Relaxed surfaces of BaNiTeO6 (P312)

Miller indices refer to the conventional cell with roughly a = 5.1 Å, c = 5.9 Å. A slab's termination, or an adsorbate's site, needn't be the most stable one. Unless it was free, the lattice is the bulk crystal's, which may come from another functional.

A (0001) slab with CH3 added as an adsorbate (Ba4CH3Ni4O24Te4, net moment 3 μB), relaxed in r2SCAN+U with the first 11 atoms held:
40
Lattice="5.041 0 0 0 8.7313 0 0 0 27.5208" pbc="T T F"
Ba 5.018 0.01 7.079
O 3.47 6.096 8.439
O 3.51 2.698 8.505
O 0.63 4.291 8.52
O 0.998 7.081 8.487
O 3.042 8.73 8.465
O 0.91 1.667 8.552
Te 5.033 5.776 9.525
Te 2.514 1.5 9.622
Ni 5.02 2.921 9.591
Ni 2.527 7.264 9.556
O 4.415 4.327 10.644
O 1.584 6.047 10.611
O 4.065 7.075 10.605
O 1.924 8.708 10.648
O 4.108 1.662 10.675
O 1.516 2.738 10.685
Ba 2.51 4.426 12.491
Ba 5.039 8.682 12.524
O 3.553 6.018 14.269
O 0.99 7.02 14.324
O 3.089 0.062 14.407
O 0.974 1.68 14.428
O 3.577 2.796 14.389
O 0.707 4.298 14.438
Te 0.005 5.822 15.396
Te 2.588 1.549 15.456
Ni 0.049 2.917 15.469
Ni 2.578 7.285 15.46
O 1.584 2.807 16.538
O 4.474 4.296 16.508
O 1.862 0.086 16.61
O 4.132 1.703 16.568
O 1.474 6.053 16.589
O 3.987 6.847 16.654
C 1.647 0.149 17.997
Ba 2.609 4.546 17.971
H 0.959 0.968 18.223
H 1.168 7.939 18.278
H 2.596 0.264 18.54

A (0001) slab with CH3 added as an adsorbate (Ba4CH3Ni4O24Te4, net moment 3 μB), relaxed in r2SCAN+U with the first 11 atoms held:
40
Lattice="5.041 0 0 0 8.7313 0 0 0 27.5208" pbc="T T F"
Ba 5.018 0.01 7.079
O 3.47 6.096 8.439
O 3.51 2.698 8.505
O 0.63 4.291 8.52
O 0.998 7.081 8.487
O 3.042 8.73 8.465
O 0.91 1.667 8.552
Te 5.033 5.776 9.525
Te 2.514 1.5 9.622
Ni 5.02 2.921 9.591
Ni 2.527 7.264 9.556
O 4.408 4.327 10.644
O 1.587 6.039 10.616
O 4.064 7.073 10.601
O 1.932 8.708 10.646
O 4.105 1.673 10.676
O 1.518 2.74 10.686
Ba 2.519 4.38 12.539
Ba 5.04 8.711 12.478
O 0.924 1.699 14.249
O 3.216 0.015 14.412
O 0.535 4.485 14.368
O 3.496 6.091 14.398
O 1.057 7.167 14.351
O 3.373 2.755 14.533
Te 2.368 1.413 15.407
Ni 5.027 3.058 15.446
Ni 2.58 7.343 15.43
Te 0.041 5.993 15.478
O 1.7 6.099 16.474
O 4.097 7.263 16.507
O 1.818 8.666 16.457
O 1.387 2.56 16.604
O 4.638 4.592 16.74
O 3.858 1.863 16.768
H 5.034 0.453 17.727
C 4.209 1.135 17.929
Ba 2.505 4.29 17.876
H 3.344 0.565 18.275
H 4.517 1.858 18.706

A (0001) slab with CH3 added as an adsorbate (Ba4CH3Ni4O24Te4, net moment 1 μB), relaxed in r2SCAN+U with the first 11 atoms held:
40
Lattice="5.041 0 0 0 8.7313 0 0 0 27.5208" pbc="T T F"
Ba 5.018 0.01 7.079
O 3.47 6.096 8.439
O 3.51 2.698 8.505
O 0.63 4.291 8.52
O 0.998 7.081 8.487
O 3.042 8.73 8.465
O 0.91 1.667 8.552
Te 5.033 5.776 9.525
Te 2.514 1.5 9.622
Ni 5.02 2.921 9.591
Ni 2.527 7.264 9.556
O 4.415 4.326 10.643
O 1.586 6.045 10.611
O 4.066 7.075 10.606
O 1.923 8.708 10.645
O 4.106 1.667 10.677
O 1.514 2.735 10.686
Ba 2.516 4.409 12.489
Ba 5.038 8.698 12.528
O 3.581 6.016 14.262
O 3.125 0.055 14.384
O 0.956 1.689 14.415
O 3.559 2.804 14.398
O 0.703 4.318 14.437
O 1.05 7.06 14.352
Te 2.584 1.506 15.428
Te 0.025 5.844 15.409
Ni 2.558 7.207 15.437
Ni 0.036 2.923 15.472
O 1.57 2.767 16.522
O 4.491 4.334 16.535
O 4.044 7.008 16.544
O 1.834 0.055 16.575
O 4.107 1.724 16.575
O 1.536 6.019 16.579
C 1.647 0.123 17.965
Ba 2.578 4.416 17.969
H 0.936 0.918 18.202
H 1.206 7.901 18.264
H 2.603 0.274 18.487

A (0001) slab with CH3 added as an adsorbate (Ba4CH3Ni4O24Te4, net moment 1 μB), relaxed in r2SCAN+U with the first 11 atoms held:
40
Lattice="5.041 0 0 0 8.7313 0 0 0 27.5208" pbc="T T F"
Ba 5.018 0.01 7.079
O 3.47 6.096 8.439
O 3.51 2.698 8.505
O 0.63 4.291 8.52
O 0.998 7.081 8.487
O 3.042 8.73 8.465
O 0.91 1.667 8.552
Te 5.033 5.776 9.525
Te 2.514 1.5 9.622
Ni 5.02 2.921 9.591
Ni 2.527 7.264 9.556
O 4.403 4.326 10.631
O 1.589 6.036 10.615
O 4.066 7.079 10.601
O 4.098 1.684 10.683
O 1.51 2.735 10.688
O 1.93 8.712 10.654
Ba 4.997 0.009 12.483
Ba 2.563 4.331 12.539
O 0.498 4.507 14.184
O 3.378 6.12 14.327
O 0.913 1.666 14.41
O 0.952 7.249 14.382
O 3.453 2.675 14.528
O 3.194 8.719 14.487
Te 5.005 5.904 15.328
Ni 0.048 2.951 15.443
Te 2.45 1.409 15.526
Ni 2.489 7.313 15.457
O 1.556 6.042 16.425
O 4.539 4.408 16.507
O 3.992 7.023 16.536
O 1.52 2.734 16.574
O 1.828 8.669 16.558
O 3.922 1.778 16.872
H 4.566 8.712 17.696
Ba 2.596 4.474 17.894
C 4.238 0.974 17.996
H 0.016 1.477 18.523
H 3.363 0.882 18.653

A (0001) slab with CH3 added as an adsorbate (Ba4CH3Ni4O24Te4, net moment 1 μB), relaxed in r2SCAN+U with the first 11 atoms held:
40
Lattice="5.041 0 0 0 8.7313 0 0 0 27.5208" pbc="T T F"
Ba 5.018 0.01 7.079
O 3.47 6.096 8.439
O 3.51 2.698 8.505
O 0.63 4.291 8.52
O 0.998 7.081 8.487
O 3.042 8.73 8.465
O 0.91 1.667 8.552
Te 5.033 5.776 9.525
Te 2.514 1.5 9.622
Ni 5.02 2.921 9.591
Ni 2.527 7.264 9.556
O 4.414 4.327 10.642
O 1.584 6.046 10.613
O 4.065 7.077 10.605
O 1.923 8.709 10.648
O 4.104 1.67 10.68
O 1.512 2.736 10.685
Ba 2.517 4.399 12.485
Ba 5.028 8.706 12.529
O 3.579 6.024 14.232
O 3.145 0.044 14.428
O 0.993 1.699 14.419
O 3.588 2.791 14.393
O 0.716 4.333 14.425
O 1.033 7.099 14.361
Te 0.007 5.855 15.386
Ni 2.537 7.22 15.447
Te 2.609 1.518 15.452
Ni 0.065 2.932 15.465
O 1.602 2.806 16.519
O 4.501 4.339 16.517
O 1.84 0.089 16.607
O 4.14 1.741 16.584
O 1.53 6.038 16.552
O 4.026 6.983 16.56
C 1.641 0.166 17.993
Ba 2.604 4.483 17.961
H 0.972 0.998 18.228
H 1.147 7.969 18.289
H 2.594 0.269 18.528
